Computed properties of Cs3SbS3 (R3m)

This crystal was modelled from Cs3PS3 (R3m; itself a constructed crystal) by replacing P by Sb.

Method
r2SCAN: meta-GGA DFT (our DFT code), gave the structure
HSE06: hybrid DFT (VASP), at the r2SCAN geometry
PBEsol: plane-wave DFT (our DFT code), relaxed for itself
PET-MAD-S 1.6+D3(BJ): machine-learned potential, relaxed for itself

Computing times, on virtual CPUs of a shared AMD EPYC server
Method | k-points | One run
r2SCAN (our DFT code) | 5×5×5 | 64 s on 1 CPU
PBEsol (our DFT code) | 5×5×5 | 46 s on 1 CPU
r2SCAN+D4 (our DFT code) | 5×5×5 | 36 s on 1 CPU
TASK (GPAW) | 5×5×5 | not given
B1WC (VASP) | 3×3×3 | not given
HSE06 (VASP) | 3×3×3 | not given
PET-MAD-S 1.6+D3(BJ) | n/a | under 1 s on 1 CPU
One run is the wall time to compute the 7-atom cell from scratch, at fixed geometry with those k-points, plus any analysis of its bands, orbitals and charges, which differs between methods.

A machine-learned potential finds that this structure, once disturbed, distorts and gains at least 9 meV per atom. Spin-orbit coupling is left out of the properties listed below, though the crystal holds Sb. The formation energy's elemental references include the S8 molecule.

Structure
{"space_group": "R3m (No. 160, hexagonal axes)", "abc_angstrom": [11.381, 11.381, 7.139], "angles": [90, 90, 120], "sites": [["Sb", "3a", 0, 0, 0.3712], ["S", "9b", 0.2207, 0.4415, 0.1746], ["Cs", "9b", 0.5234, 0.0468, 0.3319]]}

Stability
At 0 K, r2SCAN finds no imaginary vibration at the zone centre.

Properties
Property | r2SCAN | HSE06 | PBEsol | PET-MAD-S 1.6+D3(BJ)
Band gap (eV) | 2.89 | 3.38 | 2.40 | n/a
Formation energy (eV/atom) | −1.146 | n/a | −0.973 | −1.203
Volume per atom (Å³) | 38.14 | n/a | 36.05 | 36.25
Mean static permittivity | 8.5 | n/a | 9.1 | n/a
Bulk modulus (GPa) | n/a | n/a | 12 | 15
Harmonic-mean electron mass (m_e) | 0.790 | n/a | 0.679 | n/a

In r2SCAN the gap is indirect; the valence edge is mainly S p.